Relaxed structures: P-3m1 Cs2PtC2(10-10) on F-43m ZnTe(100)

5 cells of Cs2PtC2(10-10) on 8 of ZnTe(100), with [2-423] along [001]; the film is strained by +4.7% and −3.5% in the plane and +0.7% along its normal. The learned potential PET-MAD placed the film on the substrate, for up to three pairs of terminations. DFT then relaxed up to 6 Å on each side of the interface, with the rest of the substrate held and the rest of the film rigid, and the same atoms of each slab alone.

The interface (50 C, 50 Cs, 25 Pt, 48 Te and 48 Zn atoms), relaxed in r2SCAN+rVV10:
221
Lattice="8.606 8.606 0 -8.606 8.606 0 0 0 57.6" pbc="T T F"
Te 0.006 6.438 6.601
Te -4.298 10.741 6.601
Te 4.309 10.741 6.601
Te 0.006 15.044 6.601
Zn -1.569 6.461 8.528
Zn 1.576 6.464 8.533
Zn -5.872 10.764 8.528
Zn -2.727 10.767 8.533
Zn 2.734 10.764 8.528
Zn 5.879 10.767 8.533
Zn -1.569 15.067 8.528
Zn 1.576 15.07 8.533
Te -2.152 4.312 9.923
Te 2.153 4.307 9.921
Te -6.455 8.615 9.923
Te -2.15 8.61 9.921
Te 2.151 8.615 9.923
Te 6.456 8.61 9.921
Te -2.152 12.918 9.923
Te 2.153 12.913 9.921
Zn 0 0.021 11.462
Zn -4.303 4.324 11.462
Zn 0.001 4.281 11.459
Zn 4.303 4.324 11.462
Zn -4.302 8.584 11.459
Zn 0 8.627 11.462
Zn 4.304 8.584 11.459
Zn 0.001 12.887 11.459
Te 0 2.151 12.973
Te -4.303 6.455 12.973
Te 0 6.455 12.973
Te 4.303 6.455 12.973
Te -4.303 10.758 12.973
Te 0 10.758 12.973
Te 4.303 10.758 12.973
Te 0 15.06 12.973
Zn -2.151 2.151 14.495
Zn 2.151 2.151 14.495
Zn -6.455 6.455 14.495
Zn -2.152 6.455 14.495
Zn 2.151 6.455 14.495
Zn 6.455 6.455 14.495
Zn -2.151 10.758 14.495
Zn 2.151 10.758 14.495
Te -2.151 4.303 16.016
Te 2.151 4.303 16.016
Te -6.455 8.606 16.016
Te -2.152 8.606 16.016
Te 2.152 8.606 16.016
Te 6.455 8.606 16.016
Te -2.152 12.909 16.016
Te 2.152 12.909 16.016
Zn 0 0 17.537
Zn -4.303 4.303 17.537
Zn 0 4.303 17.537
Zn 4.303 4.303 17.537
Zn -4.303 8.606 17.537
Zn 0 8.606 17.537
Zn 4.303 8.606 17.537
Zn 0 12.909 17.537
Te 0 2.151 19.059
Te -4.303 6.455 19.059
Te 0 6.455 19.059
Te 4.303 6.455 19.059
Te -4.303 10.758 19.059
Te 0 10.758 19.059
Te 4.303 10.758 19.059
Te 0 15.06 19.059
Zn -2.129 6.414 20.569
Zn 2.126 6.46 20.599
Zn 6.47 6.491 20.569
Zn -6.432 10.749 20.593
Zn 6.438 10.728 20.577
Zn -2.173 10.787 20.563
Zn 2.17 10.757 20.584
Zn 2.133 15.059 20.584
Te -2.152 8.603 22.026
Te -2.11 4.253 22.109
Te 2.141 4.295 22.126
Te -6.437 8.584 22.148
Te -2.188 12.957 22.085
Te 2.121 8.63 22.153
Te 6.45 8.604 22.167
Te 2.156 12.909 22.157
Zn -4.254 4.928 23.439
Zn -4.247 7.958 23.435
Zn -0.068 9.271 23.443
Zn -0.046 12.301 23.423
Zn 0.015 0.717 23.464
Zn 0.021 3.53 23.482
Zn 4.283 5.022 23.451
Zn 4.279 7.885 23.457
Te -3.819 6.442 25.389
Te -0.544 10.81 25.37
Te 4.065 6.451 25.52
Te 0.2 2.101 25.568
Cs -0.767 5.143 27.91
Cs -3.848 11.85 27.89
Cs -6.341 6.957 28.044
Cs 6.406 8.472 27.965
Cs 1.799 9.982 28.086
Pt 0.137 1.93 29.706
C -1.833 2.595 29.733
C 5.057 6.039 29.739
C 3.834 6.433 29.723
C -0.117 7.746 29.75
C -1.335 8.154 29.714
Pt -3.313 8.816 29.723
C -5.274 9.486 29.738
C -6.494 9.889 29.711
C 5.557 11.612 29.73
Pt -1.573 14.004 29.745
Pt 1.858 7.074 29.755
Pt 3.589 12.28 29.768
C 1.611 12.925 29.779
C 0.396 13.336 29.753
Cs -1.06 10.932 31.342
Cs 2.348 4.055 31.361
Cs -2.861 5.817 31.383
Cs 4.135 9.204 31.432
Cs 0.58 16.147 31.47
Cs -1.252 2.423 32.983
Cs 5.629 5.817 32.992
Cs 0.461 7.557 32.989
Cs -4.679 9.287 32.982
Cs 2.186 12.723 33.001
C 3.008 3.874 34.649
C -2.155 5.596 34.649
C 4.729 9.038 34.649
C -0.434 10.759 34.649
C 1.287 15.923 34.649
Pt 1.02 4.516 34.654
C -0.961 5.165 34.659
Pt -4.144 6.237 34.654
C -6.124 6.886 34.659
Pt 7.905 7.958 34.654
C 5.924 8.607 34.659
Pt 2.741 9.68 34.654
C 0.76 10.328 34.659
Pt -2.422 11.401 34.654
C -4.403 12.049 34.659
Cs 3.286 6.64 36.314
Cs -1.877 8.361 36.314
Cs -7.041 10.082 36.314
Cs 5.007 11.803 36.314
Cs -0.156 13.525 36.314
Cs -0.371 4.981 37.911
Cs -5.535 6.702 37.911
Cs 6.513 8.423 37.911
Cs 1.35 10.144 37.911
Cs -3.814 11.866 37.911
Pt 0.159 1.934 39.572
C -1.821 2.583 39.577
C 5.063 6.025 39.577
C 3.869 6.456 39.568
Pt 1.881 7.098 39.572
C -0.1 7.746 39.577
C -1.295 8.178 39.568
Pt -3.283 8.819 39.572
C -5.264 9.467 39.577
C -6.458 9.899 39.568
C 5.59 11.62 39.568
Pt 3.602 12.261 39.572
C 1.621 12.91 39.577
C 0.426 13.341 39.568
Pt -1.562 13.983 39.572
Cs 2.425 4.058 41.232
Cs -2.738 5.779 41.232
Cs 4.147 9.222 41.232
Cs -1.017 10.943 41.232
Cs 0.704 16.106 41.232
Cs -1.232 2.399 42.829
Cs 5.653 5.841 42.829
Cs 0.489 7.563 42.829
Cs -4.674 9.284 42.829
Cs 2.211 12.726 42.829
C 3.008 3.874 44.486
Pt 1.02 4.516 44.49
C -0.961 5.165 44.495
C -2.155 5.596 44.486
Pt -4.144 6.237 44.49
C -6.124 6.886 44.495
Pt 7.905 7.958 44.49
C 5.924 8.607 44.495
C 4.729 9.038 44.486
Pt 2.741 9.68 44.49
C 0.76 10.328 44.495
C -0.434 10.759 44.486
Pt -2.422 11.401 44.49
C -4.403 12.049 44.495
C 1.287 15.923 44.486
Cs 3.286 6.64 46.15
Cs -1.877 8.361 46.15
Cs -7.041 10.082 46.15
Cs 5.007 11.803 46.15
Cs -0.156 13.525 46.15
Cs -0.319 4.97 47.686
Cs -5.483 6.691 47.686
Cs 6.566 8.412 47.686
Cs 1.402 10.133 47.686
Cs -3.762 11.855 47.686
Pt 0.135 1.938 49.382
C -1.834 2.601 49.383
C 5.051 6.043 49.383
C 3.838 6.446 49.356
Pt 1.856 7.102 49.382
C -0.113 7.764 49.383
C -1.326 8.167 49.356
Pt -3.308 8.823 49.382
C -5.277 9.486 49.383
C -6.489 9.889 49.356
C 5.559 11.61 49.356
Pt 3.577 12.266 49.382
C 1.608 12.928 49.383
C 0.396 13.331 49.356
Pt -1.587 13.987 49.382
Cs 2.579 3.999 50.964
Cs -2.584 5.72 50.964
Cs 4.3 9.162 50.964
Cs -0.863 10.883 50.964
Cs 0.858 16.047 50.964

The strained slab of P-3m1 Cs2PtC2(10-10) alone (50 C, 50 Cs and 25 Pt atoms), relaxed in r2SCAN+rVV10:
125
Lattice="8.606 8.606 0 -8.606 8.606 0 0 0 35.84" pbc="T T F"
Cs 6.357 8.461 6.55
Cs 1.196 10.181 6.549
Cs -0.52 5.015 6.55
Cs -5.689 6.738 6.55
Cs -3.964 11.901 6.55
Pt 0.213 1.901 8.102
C -1.764 2.559 8.12
C 5.121 6.002 8.119
C 3.907 6.406 8.088
Pt 1.934 7.065 8.102
C -0.043 7.723 8.119
C -1.257 8.127 8.089
Pt -3.229 8.786 8.102
C -5.206 9.444 8.12
C -6.42 9.848 8.089
C 5.628 11.569 8.088
Pt 3.655 12.228 8.102
C 1.679 12.886 8.119
C 0.465 13.291 8.088
Pt -1.508 13.95 8.102
Cs 2.35 4.056 9.803
Cs -2.814 5.777 9.803
Cs 4.069 9.22 9.804
Cs -1.093 10.941 9.803
Cs 0.627 16.105 9.803
Cs -1.243 2.385 11.358
Cs 5.642 5.828 11.358
Cs 0.478 7.549 11.358
Cs -4.685 9.27 11.359
Cs 2.2 12.713 11.358
C 3.012 3.864 13.014
Pt 1.024 4.506 13.019
C -0.957 5.154 13.024
C -2.152 5.585 13.014
Pt -4.14 6.227 13.019
C -6.121 6.875 13.024
Pt 7.909 7.948 13.019
C 5.928 8.597 13.024
C 4.733 9.028 13.014
Pt 2.745 9.669 13.019
C 0.764 10.318 13.024
C -0.431 10.749 13.014
Pt -2.419 11.39 13.019
C -4.4 12.039 13.024
C 1.291 15.913 13.014
Cs 3.29 6.63 14.679
Cs -1.874 8.351 14.679
Cs -7.037 10.072 14.679
Cs 5.011 11.793 14.679
Cs -0.153 13.514 14.679
Cs -0.368 4.971 16.275
Cs -5.531 6.692 16.275
Cs 6.517 8.413 16.275
Cs 1.353 10.134 16.275
Cs -3.81 11.855 16.275
Pt 0.163 1.924 17.937
C -1.818 2.572 17.942
C 5.067 6.015 17.942
C 3.872 6.446 17.932
Pt 1.884 7.088 17.937
C -0.097 7.736 17.942
C -1.291 8.167 17.932
Pt -3.279 8.809 17.937
C -5.26 9.457 17.942
C -6.455 9.888 17.932
C 5.594 11.61 17.932
Pt 3.606 12.251 17.937
C 1.625 12.9 17.942
C 0.43 13.331 17.932
Pt -1.558 13.972 17.937
Cs 2.429 4.048 19.597
Cs -2.735 5.769 19.597
Cs 4.15 9.211 19.597
Cs -1.013 10.933 19.597
Cs 0.708 16.096 19.597
Cs -1.228 2.389 21.193
Cs 5.657 5.831 21.193
Cs 0.493 7.552 21.193
Cs -4.671 9.273 21.193
Cs 2.214 12.716 21.193
C 3.012 3.864 22.85
Pt 1.024 4.506 22.855
C -0.957 5.154 22.86
C -2.152 5.585 22.85
Pt -4.14 6.227 22.855
C -6.121 6.875 22.86
Pt 7.909 7.948 22.855
C 5.928 8.597 22.86
C 4.733 9.028 22.85
Pt 2.745 9.669 22.855
C 0.764 10.318 22.86
C -0.431 10.749 22.85
Pt -2.419 11.39 22.855
C -4.4 12.039 22.86
C 1.291 15.913 22.85
Cs 3.29 6.63 24.515
Cs -1.874 8.351 24.515
Cs -7.037 10.072 24.515
Cs 5.011 11.793 24.515
Cs -0.153 13.514 24.515
Cs -0.316 4.96 26.051
Cs -5.479 6.681 26.051
Cs 6.569 8.402 26.051
Cs 1.406 10.123 26.051
Cs -3.758 11.844 26.051
Pt 0.138 1.928 27.747
C -1.831 2.591 27.748
C 5.054 6.033 27.748
C 3.842 6.436 27.721
Pt 1.859 7.092 27.747
C -0.109 7.754 27.748
C -1.322 8.157 27.721
Pt -3.304 8.813 27.747
C -5.273 9.475 27.748
C -6.486 9.878 27.721
C 5.563 11.599 27.721
Pt 3.581 12.255 27.747
C 1.612 12.918 27.748
C 0.399 13.321 27.721
Pt -1.583 13.976 27.747
Cs 2.583 3.988 29.328
Cs -2.581 5.71 29.328
Cs 4.304 9.152 29.328
Cs -0.86 10.873 29.328
Cs 0.862 16.037 29.328
